Relaxed structures from a DFT study of these cases:
- the reaction Cu* + CH3CN(g) → Cu(CH3CN)* at a top Cu atom (originally bonded to 4 Cl) on CuCl2(001)
- the reaction Cu(CH3CN)* + 2 Cl* → Cu vacancy + CuCl2(CH3CN)(g) at a top Cu atom (originally bonded to 4 Cl) on CuCl2(001)
- the reaction Cu* + 2 Cl* → Cu vacancy + CuCl2(g) at a top Cu atom (originally bonded to 4 Cl) on CuCl2(001)
- the reaction Cu* + 2 Cl* + CH3CN(g) → Cu vacancy + CuCl2(CH3CN)(g) at a top Cu atom (originally bonded to 4 Cl) on CuCl2(001)
- the etch reaction CuCl2(s) + CH3CN(g) → CuCl2(CH3CN)(g) of bulk CuCl2 (C2/m)
- a top Cu atom (originally bonded to 4 Cl) carrying 1 CH3CN on CuCl2(001)

They can include metastable forms and reference structures, such as a clean host or a free molecule. Learned potentials proposed many of the starting structures, and made any amorphous part.

A slab (2 C, 60 Cl, 30 Cu, 3 H and 1 N atoms, net moment 2 μB), relaxed in r2SCAN+rVV10 with the first 30 atoms held:
96
Lattice="13.0369 0 0 -2.5868 12.7777 0 0 0 27.5" pbc="T T F"
Cl 9.778 0.508 6
Cl 6.129 1.36 6
Cl 2.48 2.212 6.001
Cl 11.868 3.064 6
Cl 8.219 3.916 6
Cl 4.57 4.767 6.001
Cl 0.921 5.619 6
Cl 10.309 6.471 6
Cl 6.66 7.323 6.001
Cl 3.011 8.175 6
Cl -0.638 9.027 6
Cl 8.75 9.879 6
Cl 5.101 10.73 6
Cl 1.452 11.582 6
Cl -2.197 12.434 6.001
Cu 4.473 0.582 7.36
Cu 0.824 1.434 7.36
Cu 10.212 2.286 7.36
Cu 6.563 3.138 7.36
Cu 2.914 3.989 7.36
Cu -0.735 4.841 7.36
Cu 8.653 5.693 7.36
Cu 5.004 6.545 7.36
Cu 1.355 7.397 7.36
Cu 10.743 8.249 7.36
Cu 7.094 9.1 7.36
Cu 3.445 9.952 7.36
Cu -0.204 10.804 7.36
Cu 9.184 11.656 7.36
Cu 5.535 12.508 7.36
Cl 12.203 0.655 8.718
Cl 8.557 1.501 8.718
Cl 4.903 2.361 8.714
Cl 1.256 3.205 8.719
Cl 10.649 4.067 8.72
Cl 6.998 4.908 8.715
Cl 3.35 5.769 8.715
Cl -0.297 6.613 8.721
Cl 9.092 7.475 8.717
Cl 5.447 8.315 8.725
Cl 1.794 9.17 8.718
Cl -1.861 10.026 8.718
Cl 7.533 10.876 8.717
Cl 3.879 11.731 8.718
Cl 0.231 12.58 8.716
Cl 4.898 0.239 11.695
Cl 1.273 1.116 11.747
Cl 10.664 1.984 11.729
Cl 7.021 2.751 11.685
Cl 3.358 3.65 11.741
Cl -0.284 4.528 11.746
Cl 9.023 5.419 11.698
Cl 11.231 7.907 11.711
Cl 3.884 9.643 11.739
Cl 0.243 10.476 11.711
Cl 6.008 12.185 11.734
Cl 5.507 6.083 11.775
Cl 1.869 7.04 11.779
Cl 9.645 11.339 11.764
Cl 7.653 8.762 11.883
Cu 7.207 4.711 12.875
Cu 9.352 7.298 12.91
Cu 8.957 1.254 13.041
Cu 5.341 2.004 13.042
Cu -1.41 9.693 13.048
Cu 12.654 0.342 13.101
Cu 1.719 2.909 13.096
Cu 11.095 3.744 13.101
Cu 3.884 5.434 13.124
Cu 0.17 6.3 13.106
Cu 2.256 8.86 13.084
Cu 7.919 10.606 13.083
Cu 4.323 11.403 13.071
Cu 0.677 12.246 13.073
Cl 7.314 0.441 14.408
Cl 3.705 1.23 14.437
Cl 9.446 2.97 14.447
Cl 5.795 3.756 14.415
Cl 10.021 8.877 14.437
Cl 2.653 10.652 14.441
Cl 0.07 2.115 14.465
Cl 2.185 4.674 14.464
Cl 11.547 5.514 14.458
Cl 7.882 6.254 14.517
Cl 0.624 8.063 14.471
Cl 6.17 10.049 14.524
Cl -0.968 11.444 14.453
Cl 8.429 12.341 14.48
Cl 4.329 7.165 14.655
Cu 6.374 7.89 15.095
N 7.49 8.413 16.594
C 8.34 9 17.099
H 9.531 10.681 17.126
H 10.331 9.183 17.648
C 9.405 9.757 17.696
H 9.167 9.995 18.733

A slab (2 C, 60 Cl, 30 Cu, 3 H and 1 N atoms, net moment 28 μB), relaxed in r2SCAN+rVV10 with the first 30 atoms held:
96
Lattice="13.0369 0 0 -2.5868 12.7777 0 0 0 27.5" pbc="T T F"
Cl 9.778 0.508 6
Cl 6.129 1.36 6
Cl 2.48 2.212 6.001
Cl 11.868 3.064 6
Cl 8.219 3.916 6
Cl 4.57 4.767 6.001
Cl 0.921 5.619 6
Cl 10.309 6.471 6
Cl 6.66 7.323 6.001
Cl 3.011 8.175 6
Cl -0.638 9.027 6
Cl 8.75 9.879 6
Cl 5.101 10.73 6
Cl 1.452 11.582 6
Cl -2.197 12.434 6.001
Cu 4.473 0.582 7.36
Cu 0.824 1.434 7.36
Cu 10.212 2.286 7.36
Cu 6.563 3.138 7.36
Cu 2.914 3.989 7.36
Cu -0.735 4.841 7.36
Cu 8.653 5.693 7.36
Cu 5.004 6.545 7.36
Cu 1.355 7.397 7.36
Cu 10.743 8.249 7.36
Cu 7.094 9.1 7.36
Cu 3.445 9.952 7.36
Cu -0.204 10.804 7.36
Cu 9.184 11.656 7.36
Cu 5.535 12.508 7.36
Cl 12.204 0.658 8.718
Cl 8.556 1.507 8.719
Cl 4.906 2.358 8.719
Cl 1.257 3.211 8.719
Cl 10.645 4.064 8.719
Cl 6.997 4.913 8.718
Cl 3.346 5.766 8.717
Cl -0.3 6.618 8.719
Cl 9.089 7.47 8.717
Cl 5.447 8.315 8.725
Cl 1.79 9.174 8.719
Cl -1.859 10.027 8.719
Cl 7.527 10.882 8.716
Cl 3.88 11.729 8.719
Cl 0.231 12.582 8.72
Cl 1.208 1.123 11.715
Cl 10.578 1.996 11.728
Cl 6.962 2.787 11.746
Cl 3.288 3.661 11.739
Cl -0.376 4.538 11.73
Cl 11.171 7.925 11.743
Cl 0.193 10.493 11.746
Cl 9.587 11.36 11.725
Cl 5.926 12.19 11.746
Cl 4.857 0.26 11.751
Cl 8.944 5.455 11.75
Cl 5.421 6.094 11.829
Cl 1.746 7.072 11.754
Cl 7.636 8.778 11.796
Cl 3.828 9.635 11.768
Cu 7.164 4.742 12.962
Cu 9.29 7.344 12.955
Cu 12.588 0.358 13.063
Cu 8.899 1.231 13.067
Cu 5.305 2.03 13.106
Cu 1.624 2.896 13.069
Cu 10.996 3.778 13.086
Cu 3.728 5.444 13.09
Cu 0.033 6.337 13.069
Cu 2.203 8.848 13.113
Cu -1.45 9.702 13.103
Cu 7.925 10.563 13.064
Cu 4.281 11.385 13.11
Cu 0.625 12.258 13.107
Cl -0.006 2.108 14.445
Cl 2.074 4.654 14.435
Cl 8.362 12.338 14.42
Cl 7.283 0.41 14.461
Cl 3.643 1.257 14.467
Cl 9.374 2.969 14.457
Cl 5.74 3.799 14.476
Cl 11.462 5.525 14.459
Cl 0.513 8.089 14.458
Cl 9.929 8.929 14.464
Cl 6.296 9.928 14.527
Cl 2.632 10.618 14.509
Cl -1.032 11.486 14.465
Cl 7.843 6.361 14.585
Cl 4.009 7.16 14.57
Cu 6.108 7.753 14.972
N 5.873 8.036 17.018
C 5.247 8.766 17.654
H 3.401 9.605 18.091
H 4.778 10.724 18.147
C 4.446 9.713 18.386
H 4.538 9.546 19.459

A slab (2 C, 60 Cl, 30 Cu, 3 H and 1 N atoms, net moment 2 μB), relaxed in r2SCAN+rVV10 with the first 30 atoms held:
96
Lattice="13.0369 0 0 -2.5868 12.7777 0 0 0 27.5" pbc="T T F"
Cl 9.778 0.508 6
Cl 6.129 1.36 6
Cl 2.48 2.212 6.001
Cl 11.868 3.064 6
Cl 8.219 3.916 6
Cl 4.57 4.767 6.001
Cl 0.921 5.619 6
Cl 10.309 6.471 6
Cl 6.66 7.323 6.001
Cl 3.011 8.175 6
Cl -0.638 9.027 6
Cl 8.75 9.879 6
Cl 5.101 10.73 6
Cl 1.452 11.582 6
Cl -2.197 12.434 6.001
Cu 4.473 0.582 7.36
Cu 0.824 1.434 7.36
Cu 10.212 2.286 7.36
Cu 6.563 3.138 7.36
Cu 2.914 3.989 7.36
Cu -0.735 4.841 7.36
Cu 8.653 5.693 7.36
Cu 5.004 6.545 7.36
Cu 1.355 7.397 7.36
Cu 10.743 8.249 7.36
Cu 7.094 9.1 7.36
Cu 3.445 9.952 7.36
Cu -0.204 10.804 7.36
Cu 9.184 11.656 7.36
Cu 5.535 12.508 7.36
Cl 12.203 0.659 8.718
Cl 8.557 1.507 8.718
Cl 4.905 2.358 8.719
Cl 1.256 3.212 8.719
Cl 10.645 4.064 8.719
Cl 6.997 4.913 8.717
Cl 3.346 5.766 8.717
Cl -0.3 6.618 8.719
Cl 9.09 7.47 8.717
Cl 5.446 8.316 8.724
Cl 1.79 9.174 8.719
Cl -1.859 10.028 8.719
Cl 7.527 10.881 8.716
Cl 3.879 11.73 8.719
Cl 0.23 12.582 8.72
Cl 4.944 0.185 11.716
Cl 1.292 1.049 11.686
Cl 10.664 1.92 11.694
Cl 7.044 2.715 11.713
Cl 3.371 3.584 11.705
Cl -0.293 4.462 11.697
Cl 9.027 5.381 11.716
Cl 1.832 6.995 11.716
Cl 11.255 7.852 11.707
Cl 3.915 9.56 11.739
Cl 0.277 10.42 11.715
Cl 9.673 11.285 11.692
Cl 6.012 12.115 11.713
Cl 5.501 6.019 11.799
Cl 7.72 8.708 11.766
Cu 7.249 4.669 12.93
Cu 9.375 7.271 12.922
Cu 12.67 0.282 13.033
Cu 8.984 1.157 13.036
Cu 1.708 2.822 13.038
Cu 0.118 6.265 13.034
Cu 8.012 10.491 13.036
Cu 5.388 1.953 13.075
Cu 11.078 3.701 13.053
Cu 3.808 5.367 13.059
Cu 2.287 8.77 13.078
Cu -1.366 9.626 13.071
Cu 4.37 11.312 13.078
Cu 0.712 12.186 13.076
Cl 7.367 0.335 14.43
Cl 3.728 1.182 14.438
Cl 0.079 2.032 14.412
Cl 9.459 2.896 14.424
Cl 5.826 3.724 14.442
Cl 2.155 4.58 14.405
Cl 11.546 5.45 14.421
Cl 0.597 8.015 14.425
Cl 10.015 8.854 14.432
Cl -0.945 11.41 14.432
Cl 8.445 12.265 14.392
Cl 7.926 6.289 14.55
Cl 4.092 7.083 14.538
Cl 6.384 9.851 14.498
Cl 2.723 10.538 14.473
Cu 6.189 7.676 14.939
N 5.95 7.951 16.985
C 5.315 8.668 17.627
H 3.458 9.475 18.077
H 4.818 10.614 18.139
C 4.502 9.596 18.37
H 4.6 9.42 19.441

A slab (2 C, 60 Cl, 30 Cu, 3 H and 1 N atoms, net moment 28 μB), relaxed in r2SCAN+rVV10 with the first 30 atoms held:
96
Lattice="13.0369 0 0 -2.5868 12.7777 0 0 0 27.5" pbc="T T F"
Cl 9.778 0.508 6
Cl 6.129 1.36 6
Cl 2.48 2.212 6.001
Cl 11.868 3.064 6
Cl 8.219 3.916 6
Cl 4.57 4.767 6.001
Cl 0.921 5.619 6
Cl 10.309 6.471 6
Cl 6.66 7.323 6.001
Cl 3.011 8.175 6
Cl -0.638 9.027 6
Cl 8.75 9.879 6
Cl 5.101 10.73 6
Cl 1.452 11.582 6
Cl -2.197 12.434 6.001
Cu 4.473 0.582 7.36
Cu 0.824 1.434 7.36
Cu 10.212 2.286 7.36
Cu 6.563 3.138 7.36
Cu 2.914 3.989 7.36
Cu -0.735 4.841 7.36
Cu 8.653 5.693 7.36
Cu 5.004 6.545 7.36
Cu 1.355 7.397 7.36
Cu 10.743 8.249 7.36
Cu 7.094 9.1 7.36
Cu 3.445 9.952 7.36
Cu -0.204 10.804 7.36
Cu 9.184 11.656 7.36
Cu 5.535 12.508 7.36
Cl 12.204 0.657 8.719
Cl 8.556 1.508 8.718
Cl 4.905 2.359 8.717
Cl 1.256 3.212 8.719
Cl 10.645 4.064 8.718
Cl 6.996 4.914 8.716
Cl 3.345 5.767 8.715
Cl -0.301 6.619 8.719
Cl 9.088 7.472 8.716
Cl 5.447 8.315 8.725
Cl 1.79 9.174 8.719
Cl -1.86 10.028 8.718
Cl 7.527 10.881 8.716
Cl 3.88 11.729 8.719
Cl 0.229 12.582 8.719
Cl 4.854 0.254 11.735
Cl 1.202 1.124 11.724
Cl 10.585 1.987 11.729
Cl 6.96 2.781 11.726
Cl 3.288 3.661 11.741
Cl -0.371 4.534 11.731
Cl 8.963 5.438 11.717
Cl 11.165 7.927 11.731
Cl 0.186 10.489 11.74
Cl 9.577 11.354 11.744
Cl 5.418 6.091 11.812
Cl 1.76 7.062 11.752
Cl 7.614 8.788 11.825
Cl 3.844 9.626 11.773
Cl 5.94 12.178 11.752
Cu 7.168 4.731 12.924
Cu 9.297 7.332 12.931
Cu 12.59 0.353 13.077
Cu 8.9 1.228 13.064
Cu 5.306 2.017 13.094
Cu 1.634 2.894 13.078
Cu 10.992 3.777 13.078
Cu 3.745 5.442 13.098
Cu 0.046 6.334 13.067
Cu 2.208 8.841 13.106
Cu -1.449 9.695 13.102
Cu 7.921 10.563 13.101
Cu 4.283 11.387 13.104
Cu 0.637 12.244 13.109
Cl 2.087 4.655 14.444
Cl 8.368 12.34 14.445
Cl 7.275 0.416 14.45
Cl 3.645 1.253 14.463
Cl 0.004 2.105 14.454
Cl 9.377 2.969 14.454
Cl 5.748 3.791 14.457
Cl 11.467 5.521 14.452
Cl 7.841 6.344 14.513
Cl 0.517 8.086 14.454
Cl 9.933 8.911 14.465
Cl 2.622 10.625 14.478
Cl -1.029 11.477 14.465
Cl 4.045 7.159 14.583
Cl 6.298 9.942 14.591
Cu 6.125 7.779 15.038
N 6.335 7.722 17.041
C 6.476 7.743 18.181
C 6.65 7.77 19.611
H 7.491 7.136 19.892
H 6.845 8.791 19.939
H 5.746 7.404 20.099

A slab (2 C, 60 Cl, 30 Cu, 3 H and 1 N atoms, net moment 6 μB), relaxed in r2SCAN+rVV10 with the first 30 atoms held:
96
Lattice="13.0369 0 0 -2.5868 12.7777 0 0 0 27.5" pbc="T T F"
Cl 9.778 0.508 6
Cl 6.129 1.36 6
Cl 2.48 2.212 6.001
Cl 11.868 3.064 6
Cl 8.219 3.916 6
Cl 4.57 4.767 6.001
Cl 0.921 5.619 6
Cl 10.309 6.471 6
Cl 6.66 7.323 6.001
Cl 3.011 8.175 6
Cl -0.638 9.027 6
Cl 8.75 9.879 6
Cl 5.101 10.73 6
Cl 1.452 11.582 6
Cl -2.197 12.434 6.001
Cu 4.473 0.582 7.36
Cu 0.824 1.434 7.36
Cu 10.212 2.286 7.36
Cu 6.563 3.138 7.36
Cu 2.914 3.989 7.36
Cu -0.735 4.841 7.36
Cu 8.653 5.693 7.36
Cu 5.004 6.545 7.36
Cu 1.355 7.397 7.36
Cu 10.743 8.249 7.36
Cu 7.094 9.1 7.36
Cu 3.445 9.952 7.36
Cu -0.204 10.804 7.36
Cu 9.184 11.656 7.36
Cu 5.535 12.508 7.36
Cl 12.205 0.656 8.721
Cl 8.558 1.507 8.719
Cl 4.903 2.36 8.717
Cl 1.255 3.211 8.72
Cl 10.648 4.063 8.721
Cl 6.998 4.913 8.715
Cl 3.342 5.768 8.713
Cl -0.3 6.619 8.721
Cl 9.087 7.473 8.717
Cl 5.446 8.316 8.723
Cl 1.789 9.174 8.72
Cl -1.86 10.028 8.719
Cl 7.53 10.878 8.718
Cl 3.88 11.729 8.719
Cl 0.228 12.582 8.718
Cl 4.908 0.176 11.681
Cl 1.276 1.067 11.716
Cl 10.668 1.926 11.711
Cl 7.038 2.69 11.664
Cl 3.366 3.597 11.716
Cl -0.28 4.481 11.721
Cl 9.046 5.364 11.672
Cl 5.511 6.003 11.72
Cl 11.222 7.854 11.703
Cl 3.903 9.575 11.745
Cl 0.245 10.412 11.7
Cl 6.011 12.127 11.728
Cl 1.86 6.999 11.764
Cl 9.641 11.289 11.751
Cl 7.646 8.73 11.871
Cu 7.217 4.651 12.844
Cu 9.348 7.249 12.894
Cu 8.965 1.19 13.029
Cu 5.363 1.943 13.028
Cu -1.403 9.636 13.05
Cu 12.664 0.307 13.075
Cu 1.731 2.846 13.077
Cu 11.087 3.712 13.069
Cu 3.893 5.376 13.086
Cu 0.161 6.243 13.086
Cu 2.278 8.801 13.088
Cu 7.935 10.553 13.088
Cu 4.333 11.34 13.072
Cu 0.685 12.18 13.059
Cl 7.325 0.385 14.404
Cl 3.706 1.181 14.411
Cl 0.085 2.069 14.445
Cl 9.448 2.913 14.424
Cl 5.804 3.705 14.389
Cl 2.207 4.624 14.434
Cl 11.553 5.463 14.446
Cl 10.008 8.827 14.435
Cl 2.665 10.586 14.447
Cl -0.967 11.399 14.435
Cl 7.888 6.206 14.465
Cl 0.621 8.012 14.455
Cl 8.441 12.302 14.454
Cl 4.324 7.108 14.589
Cl 6.241 9.995 14.567
Cu 6.355 7.828 15.109
N 7.463 8.215 16.669
C 8.392 8.623 17.208
H 9.718 10.178 17.528
H 10.431 8.552 17.555
C 9.566 9.147 17.853
H 9.45 9.116 18.936

A molecule (2 C, 2 Cl, 1 Cu, 3 H and 1 N atoms, net moment 1 μB), relaxed in r2SCAN+rVV10:
9
pbc="F F F"
Cu -0.738 -2.076 -1.225
Cl -0.909 -1.53 -3.252
Cl -0.919 -3.608 0.208
N -0.188 -0.529 -0.303
C 0.149 0.417 0.251
C 0.571 1.605 0.946
H -0.232 1.955 1.594
H 1.448 1.382 1.554
H 0.818 2.385 0.227
